Relaxed structures: amorphous Si oxynitride with 88% N

A learned potential made each cell by melting and quenching, and DFT then relaxed it at 0 K.

A cell of the glass, with its volume free (N50O7Si41), relaxed in r2SCAN+rVV10:
98
Lattice="10.3535 0 0 0 10.3535 0 0 0 10.3535" pbc="T T T"
N 3.061 7.825 0.008
Si 4.599 8.639 0.029
N 6.031 1.309 0.247
Si 7.368 7.001 0.283
N 9.043 7.376 0.257
N 7.923 9.836 0.607
O 3.418 5.272 0.75
Si 10.292 3.087 0.859
O 8.579 3.205 0.862
N 0.496 1.412 0.978
N 3.217 1.823 1.027
Si 9.438 8.881 1.023
Si 7.252 4.199 1.092
Si 2.783 6.694 1.185
Si 4.999 1.917 1.485
N 5.602 3.54 1.454
N 5.058 9.271 1.531
Si 6.792 9.213 1.742
Si 4.363 4.573 1.947
N 7.015 7.527 1.866
Si 1.893 1.103 2.013
N 0.228 4.074 2.232
N 7.605 5.103 2.51
N 10.031 8.941 2.563
N 2.514 9.961 2.584
N 2.513 7.012 2.803
N 4.96 5.876 2.868
Si 4.226 9.928 2.897
Si 9.224 4.925 2.969
N 5.068 1.106 3.083
N 3.142 4.266 3.135
Si 6.528 6.443 3.076
N 7.261 9.825 3.215
O 1.621 2.048 3.321
Si 1.551 3.669 3.33
N 9.965 6.311 3.637
Si 2.308 8.579 3.635
Si 3.494 5.832 3.804
Si 10.027 8.004 3.905
Si 6.558 0.814 3.969
O 7.417 2.158 4.092
N 3.953 8.851 4.275
N 9.105 4.141 4.546
N 6.343 7.437 4.541
Si 7.36 8.854 4.621
N 1.163 8.259 4.846
N 1.296 4.412 4.882
Si 10.208 5.339 5.004
Si 7.757 3.384 5.097
O 6.46 4.408 5.077
N 8.817 8.258 5.181
Si 4.812 7.744 5.298
N 3.78 6.288 5.453
N 6.73 10.25 5.458
O 1.039 0.1 6.177
Si 1.336 3.541 6.329
N 2.405 2.247 6.399
O 9.958 6.099 6.364
Si 1.146 8.879 6.468
Si 6.175 4.262 6.69
Si 9.152 7.505 6.706
N 4.414 0.584 6.83
N 4.518 3.846 6.766
N 0 2.559 6.893
N 7.556 3.118 6.856
Si 3.457 5.266 6.938
Si 6.006 10.217 6.924
N 5.229 8.442 6.988
Si 3.886 2.275 7.137
Si 1.183 1.334 7.163
N 1.868 4.717 7.442
N 2.466 8.537 7.532
N 10.239 8.502 7.476
N 6.488 5.643 7.616
Si 3.817 9.511 7.647
Si 8.99 2.822 7.897
N 3.871 6.33 8.216
Si 5.49 6.958 8.198
N 8.455 7.12 8.224
N 6.55 0.511 8.368
N 9.345 4.441 8.517
Si 7.98 5.518 8.589
N 1.498 1.088 8.827
Si 0.738 4.863 8.806
Si 2.501 7.278 8.783
N 3.94 2.265 8.865
N 8.993 1.46 9.13
Si 9.936 7.82 9.122
Si 5.069 0.982 9.237
N 0.975 6.562 9.184
N 4.197 9.855 9.268
N 5.913 7.655 9.724
Si 0.135 0.634 9.779
Si 7.529 0.696 9.812
Si 2.452 2.264 9.795
N 1.137 3.579 9.942
N 0.055 9.325 10.013
N 7.265 5.331 10.169

A cell of the glass, with its volume free (N50O7Si41), relaxed in r2SCAN+rVV10:
98
Lattice="10.3253 0 0 0 10.3253 0 0 0 10.3253" pbc="T T T"
Si 4.655 6.634 0.236
Si 8.358 9.42 0.187
O 0.781 2.137 0.299
N 2.223 9.871 0.278
N 6.275 3.318 0.424
Si 4.54 3.703 0.38
Si 9.649 4.929 0.442
N 1.176 4.808 0.748
Si 9.816 1.367 0.944
N 3.209 7.061 1.195
N 0.825 7.697 1.326
O 6.611 0.888 1.443
Si 6.551 8.35 1.388
Si 5.06 0.429 1.519
Si 7.146 2.394 1.623
N 5.724 6.841 1.575
Si 1.704 6.181 1.694
N 8.847 2.511 1.761
N 8.105 8.884 1.822
Si 1.327 9.428 1.755
N 10.241 0.064 1.987
N 4.09 4.011 2.01
N 9.139 5.192 2.019
N 5.188 9.178 2.079
Si 4.392 7.73 2.424
N 4.311 1.406 2.702
Si 9.277 3.784 2.795
O 1.989 5.406 3.147
N 2.36 9.659 3.1
Si 8.933 9.761 3.077
N 6.597 2.822 3.214
Si 4.925 2.999 3.153
Si 2.79 3.97 3.224
N 1.908 2.389 3.481
Si 2.946 0.864 3.62
O 8.246 0.863 3.587
O 3.907 7.618 3.938
Si 7.188 1.689 4.432
N 9.706 3.407 4.391
N 4.058 3.716 4.436
N 9.188 9.001 4.502
Si 2.934 8.758 4.739
Si 0.858 2.474 4.872
N 3.474 0.108 5.181
N 1.4 8.248 5.17
O 6.402 0.534 5.293
Si 0.222 9.448 5.281
N 0.694 0.87 5.543
N 8.155 5.661 5.472
Si 8.529 3.993 5.584
N 7.339 2.801 5.72
N 6.4 8.21 5.777
N 1.838 3.377 5.996
Si 3.596 3.416 6.04
Si 7.221 6.811 6.39
Si 6.768 9.737 6.394
N 3.362 8.026 6.502
N 4.641 2.164 6.707
Si 9.575 5.922 6.66
Si 3.931 0.571 6.783
N 0.949 6.133 6.783
Si 4.974 7.969 6.827
Si 1.696 7.757 6.903
N 9.447 4.225 6.99
Si 6.269 2.661 7.073
N 0.387 9.244 7.138
Si 1.806 4.667 7.199
N 3.556 4.74 7.157
Si 0.931 0.647 7.271
N 8.671 7.225 7.283
N 5.752 6.564 7.417
N 5.262 9.752 7.494
N 8.086 9.926 7.477
Si 9.22 8.705 7.853
N 2.583 0.679 7.972
N 10.017 1.634 7.988
N 6.222 4.098 8.004
Si 4.942 5.198 8.057
N 7.159 1.941 8.348
Si 9.954 3.335 8.313
Si 8.5 0.966 8.46
N 1.2 3.891 8.609
N 1.674 7.566 8.938
Si 7.186 3.413 9.285
Si 5.374 9.428 9.284
N 4.373 8.035 9.52
N 9.535 8.721 9.521
N 8.868 3.776 9.623
Si 3.05 0.905 9.72
N 4.501 5.181 9.75
O 9.66 6.218 9.807
Si 0.28 7.519 9.971
Si 2.744 8.278 10.036
N 6.79 8.881 10.035
N 4.666 0.433 10.101
N 8.704 0.723 10.144
N 3.236 2.644 10.134
Si 1.707 3.449 10.165

A cell of the glass, with its volume free (N50O7Si41), relaxed in r2SCAN+rVV10:
98
Lattice="10.4093 0 0 0 10.4093 0 0 0 10.4093" pbc="T T T"
Si 1.955 8.135 0.059
N 7.394 9.723 0.067
Si 1.944 0.514 0.518
Si 5.829 2.847 0.508
N 4.747 5.682 0.549
Si 3.017 5.717 0.61
N 1.086 9.482 0.622
Si 9.789 1.31 0.787
N 6.876 4.166 0.947
N 3.569 0.692 0.986
N 0.959 1.815 1.045
O 8.879 2.579 1.147
N 7.315 6.981 1.156
N 1.73 4.794 1.327
Si 6.166 5.66 1.404
N 2.445 7.161 1.398
Si 7.627 10.125 1.68
N 9.285 0.025 1.89
Si 1.462 3.211 1.908
Si 8.201 3.758 1.989
N 10.114 7.571 1.981
Si 0.147 9.228 2.002
O 9.022 5.163 2.142
N 5.326 2.5 2.173
Si 1.161 6.4 2.239
Si 8.67 6.764 2.289
Si 3.979 1.416 2.47
N 6.435 10.05 2.694
N 2.753 2.524 2.881
N 5.821 5.447 3.093
O 1.217 9.636 3.147
N 0.405 3.297 3.298
Si 5.829 3.666 3.429
N 7.588 3.344 3.569
N 3.919 0.171 3.764
N 0.994 6.156 3.848
N 8.002 7.11 3.887
Si 6.302 6.701 4.119
Si 5.548 9.982 4.076
Si 1.702 2.496 4.178
Si 0.557 4.68 4.318
Si 2.304 10.051 4.287
N 5.565 8.24 4.549
N 4.838 3.4 4.882
N 1.487 1.038 4.958
O 8.724 9.661 5.045
Si 8.46 3.261 5.091
Si 8.506 8.067 5.223
N 6.323 0.765 5.288
N 1.851 3.832 5.315
N 9.609 4.535 5.383
N 2.184 8.789 5.398
N 9.065 1.676 5.544
N 3.614 6.069 5.525
Si 3.552 4.444 5.653
O 6.222 6.122 5.783
Si 5.833 2.365 5.892
Si 7.909 0.433 5.954
Si 0.212 1.142 6.087
N 7.175 3.525 6.195
Si 3.102 7.499 6.18
Si 5.768 7.829 6.198
N 9.795 7.446 6.358
N 7.367 8.187 6.546
Si 0.901 8.581 6.574
Si 9.786 5.539 6.735
Si 6.832 4.975 7.013
Si 1.572 3.626 7.093
N 4.451 8.233 7.088
N 0.299 10.125 7.142
N 3.259 3.728 7.267
N 1.859 7.458 7.349
N 0.693 2.21 7.368
N 5.412 2.189 7.502
N 8.278 5.739 7.567
Si 8.427 7.452 7.63
N 7.654 0.334 7.747
N 0.735 5.051 7.668
N 5.587 4.911 8.21
Si 4.579 3.459 8.284
Si 0.74 0.872 8.462
Si 6.288 1.095 8.503
Si 1.652 6.289 8.514
Si 4.55 8.814 8.757
N 5.017 0.054 8.951
N 8.606 8.246 9.064
Si 8.509 10.015 9.116
N 3.104 5.748 9.247
N 5.792 7.592 9.248
N 2.225 0.899 9.253
Si 4.837 6.095 9.274
N 9.772 0.703 9.558
N 3.192 8.627 9.575
Si 3.871 1.078 9.731
O 0.856 7.079 9.694
O 6.765 1.878 9.921
N 4.393 2.797 9.869
Si 7.196 8.018 10.165

A cell of the glass, with its volume free (N50O7Si41), relaxed in r2SCAN+rVV10:
98
Lattice="10.1987 0 0 0 10.1987 0 0 0 10.1987" pbc="T T T"
O 5.39 1.965 0.287
Si 9.785 5.548 0.33
N 3.057 3.705 0.51
N 5.722 6.517 0.511
Si 4.159 7.273 0.477
Si 7.794 0.084 0.624
N 0.984 1.932 0.58
Si 6.688 5.156 0.899
Si 9.613 1.569 1.071
N 8.294 5.903 1.114
Si 1.655 3.394 1.359
N 0.83 4.991 1.386
N 9.323 10.116 1.431
Si 5.119 1.054 1.605
N 8.889 3.075 1.584
Si 2.441 9.337 1.569
N 3.454 0.527 1.705
N 6.546 0.169 1.814
N 3.49 7.934 1.937
N 6.496 4.188 2.28
Si 8.35 6.704 2.631
Si 0.804 5.901 2.841
N 9.938 7.366 2.779
Si 9.835 9.212 2.818
Si 8.164 3.93 2.925
N 7.165 7.849 2.875
N 1.322 9.547 2.933
N 4.884 2.05 2.961
N 2.098 2.852 2.985
Si 3.266 1.564 3.129
O 2.341 5.982 3.326
Si 6.985 9.527 3.257
Si 3.476 7.135 3.534
Si 5.951 3.189 3.567
O 8.039 5.485 3.684
N 0.048 4.685 3.86
N 8.547 9.977 3.877
N 7.634 2.68 4.018
O 10.162 1.898 4.069
Si 0.934 3.19 4.177
N 4.945 6.402 4.165
Si 6.245 7.47 4.273
N 5.677 9.123 4.364
N 3.192 0.549 4.505
Si 1.975 9.539 4.541
Si 8.691 1.395 4.573
N 2.807 8.064 4.846
N 5.207 3.807 4.972
Si 4.622 10.136 5.344
N 5.834 1.134 5.573
Si 0.138 5.122 5.555
Si 4.951 5.378 5.624
N 7.293 7.246 5.631
O 0.758 9.809 5.588
N 1.14 3.707 5.789
O 0.939 6.51 5.82
Si 5.148 2.579 6.165
N 3.347 5.485 6.202
Si 2.462 7.01 6.224
N 8.78 1.161 6.317
N 3.47 2.6 6.623
Si 2.522 4.045 6.709
Si 7.082 1.082 6.83
Si 7.646 6.047 6.835
N 4.866 7.725 6.787
Si 6.432 8.187 6.801
Si 10.194 0.214 6.921
N 9.202 5.266 6.851
N 6.198 5.175 6.959
N 3.856 10.074 6.961
N 7.087 9.657 7.409
Si 2.932 1.215 7.48
N 6.324 2.515 7.501
N 2.314 7.887 7.741
N 1.225 0.971 7.853
Si 3.929 8.589 7.871
N 9.852 9.062 8.018
N 1.778 4.617 8.178
N 7.359 7.259 8.161
Si 6.052 4.032 8.259
Si 0.112 5.165 8.262
Si 8.242 8.799 8.403
N 4.43 4.033 8.771
Si 0.99 8.165 8.861
N 3.225 1.398 9.153
N 0.181 6.644 9.28
N 9.544 4.229 9.43
Si 3.018 4.822 9.386
N 4.706 8.407 9.454
Si 1.668 0.855 9.583
Si 6.331 7.719 9.62
N 6.938 4.156 9.714
Si 4.091 2.667 9.812
N 8.387 1.478 9.92
O 3.053 6.316 9.986
N 7.572 8.858 9.971
Si 8.321 3.206 10.062
N 1.658 9.321 10.138

A cell of the glass, with its volume free (N52O6Si42), relaxed in r2SCAN+rVV10:
100
Lattice="10.2498 0 0 0 10.2498 0 0 0 10.2498" pbc="T T T"
Si 7.426 3.264 0.031
N 4.686 6.089 0.057
Si 2.556 9.106 0.099
N 8.42 9.39 0.144
N 8.25 1.763 0.297
Si 6.977 8.588 0.504
O 5.127 1.685 0.681
N 1.001 8.265 0.684
N 0.995 3.178 0.815
N 9.98 5.799 0.779
N 7.287 6.871 0.791
Si 1.393 1.437 0.951
Si 9.763 9.225 1.166
N 3.726 3.858 1.3
N 5.918 9.396 1.527
N 0.167 0.472 1.603
Si 4.332 5.425 1.622
N 7.344 3.575 1.695
N 3.161 8.822 1.675
Si 8.668 6.478 1.774
Si 5.701 0.812 1.939
Si 8.261 2.102 2.015
Si 2.207 3.493 2.139
Si 2.084 7.654 2.224
N 9.044 8.112 2.248
N 2.943 6.185 2.263
N 2.169 1.757 2.517
Si 4.599 9.065 2.553
N 7.109 1.166 2.86
N 5.562 5.478 2.872
Si 7.005 4.541 3.024
N 4.538 0.408 3.112
N 9.482 2.338 3.197
Si 0.444 1.067 3.336
N 8.343 5.617 3.268
N 1.769 4.288 3.668
O 4.778 7.953 3.68
Si 8.781 8.78 3.796
Si 2.49 5.865 3.896
N 1.658 7.453 3.896
Si 3.424 1.399 3.964
N 10.212 9.756 3.953
N 4.224 2.844 4.259
Si 5.283 6.52 4.251
Si 7.138 0.697 4.525
N 7.14 3.575 4.462
N 7.287 9.275 4.542
Si 8.77 2.829 4.706
N 1.355 1.596 4.806
N 9.371 7.563 4.821
Si 8.383 6.205 4.947
Si 0.586 8.404 4.874
N 3.826 5.908 5.011
Si 1.381 3.327 5.104
Si 5.58 3.021 5.17
N 6.701 6.752 5.23
N 3.327 0.29 5.415
N 8.419 1.356 5.49
N 10.015 3.571 5.613
N 5.982 1.342 5.797
Si 6.866 8.346 5.973
Si 1.744 0.453 6.087
Si 4.713 0.206 6.387
N 2.411 3.836 6.354
Si 3.818 4.865 6.36
N 0.863 9.176 6.415
N 8.927 5.67 6.543
N 5.339 4.067 6.566
N 5.395 8.889 6.683
Si 7.501 1.64 6.945
Si 9.447 4.142 7.11
N 8.18 8.327 7.106
N 7.878 3.309 7.339
O 1.767 1.275 7.485
Si 9.785 8.909 7.608
Si 6.498 4.263 7.848
Si 8.416 6.757 7.758
N 3.315 5.481 7.896
N 4.283 0.368 8.069
Si 2.228 4.055 8.058
N 7.222 0.69 8.222
N 6.972 5.892 8.333
N 0.501 4.172 8.423
Si 4.883 9.003 8.377
O 9.805 0.037 8.509
Si 2.931 1.244 8.618
N 9.891 7.385 8.582
N 3.227 2.886 8.99
N 3.369 8.261 9.054
Si 3.39 6.517 9.219
N 6.074 8.267 9.326
Si 8.391 0.492 9.35
N 5.976 3.6 9.415
O 8.645 4.157 9.708
Si 6.23 6.581 9.722
O 1.949 6.139 9.874
N 2.289 0.515 10.039
Si 0.497 6.884 9.961
Si 10.222 4.239 10.133
Si 4.498 3.051 10.198

A cell of the glass, with its volume free (N50O7Si41), relaxed in r2SCAN+rVV10:
98
Lattice="10.4422 0 0 0 10.4422 0 0 0 10.4422" pbc="T T T"
O 0.34 6.834 0.079
Si 9.328 1.628 0.198
N 8.271 0.236 0.297
Si 6.524 6.666 0.331
N 1.379 9.216 0.6
Si 5.181 3.803 0.724
Si 3.757 6.229 0.864
N 5.408 2.108 0.997
N 5.095 7.321 1.05
O 1.576 3.688 1.077
N 7.881 7.219 1.064
Si 5.211 9.061 1.206
Si 0.894 2.24 1.416
N 3.716 9.765 1.425
N 4.145 4.708 1.638
Si 0.981 7.529 1.563
N 9.6 2.326 1.783
N 2.303 6.337 1.764
Si 8.062 9.862 1.837
Si 2.462 4.626 2.091
Si 2.073 9.927 2.059
N 6.349 9.941 2.156
Si 5.759 1.166 2.344
N 1.9 1.205 2.415
Si 8.592 6.42 2.376
O 10.166 6.834 2.457
N 8.31 4.73 2.892
N 9.209 9.994 2.94
Si 8.466 2.933 2.982
N 1.496 8.664 2.967
N 6.964 2.002 3.274
N 2.32 3.671 3.475
N 4.529 1.329 3.583
Si 2.888 1.959 3.653
N 7.893 7.107 3.846
Si 9.853 9.993 4.468
Si 1.33 8.605 4.622
Si 5.882 1.581 4.669
N 8.876 3.149 4.673
Si 8.245 4.741 4.658
Si 6.551 6.803 4.83
N 5.103 7.692 4.834
N 1.155 10.357 5.01
Si 2.55 3.982 5.123
N 3.968 5.008 5.127
N 2.179 7.255 5.127
N 10.122 8.381 5.116
N 6.592 5.15 5.207
Si 8.873 7.344 5.246
N 2.633 2.219 5.386
Si 3.803 6.738 5.449
N 6.353 0.117 5.492
N 9.041 0.451 5.604
O 5.562 2.746 5.733
N 9.115 5.722 5.829
Si 5.735 9.009 5.868
Si 9.208 2.109 5.957
Si 5.292 4.321 5.958
Si 1.479 1.181 6.164
N 1.481 4.786 6.204
N 7.342 7.868 6.163
Si 7.691 0.309 6.622
Si 1.773 6.433 6.577
N 0.252 2.398 6.675
N 7.927 1.946 7.073
N 3.464 6.651 7.111
N 4.951 9.121 7.255
Si 0.851 3.802 7.462
Si 8.872 5.368 7.519
O 1.724 0.621 7.696
N 4.931 4.498 7.689
Si 7.645 7.965 7.911
N 7.493 4.457 7.981
N 1.22 7.1 8.042
N 7.732 9.702 8.059
N 8.911 6.93 8.295
Si 7.468 2.738 8.449
N 2.193 3.233 8.403
N 10.244 4.808 8.366
Si 6.142 5.274 8.631
Si 2.847 7.039 8.614
Si 3.526 4.271 8.722
Si 5.054 8.584 8.758
N 6.285 7.123 8.877
N 6.246 1.546 8.964
Si 1.861 1.591 9.027
Si 10.428 6.482 9.028
N 3.478 8.381 9.373
Si 7.079 0.06 9.475
N 3.34 5.737 9.632
N 3.26 0.832 9.723
O 8.554 2.655 9.654
O 4.304 3.243 9.787
Si 4.786 1.588 9.893
N 5.76 9.554 10.023
N 0.586 1.579 10.242
Si 2.863 9.633 10.315
N 6.18 4.983 10.358
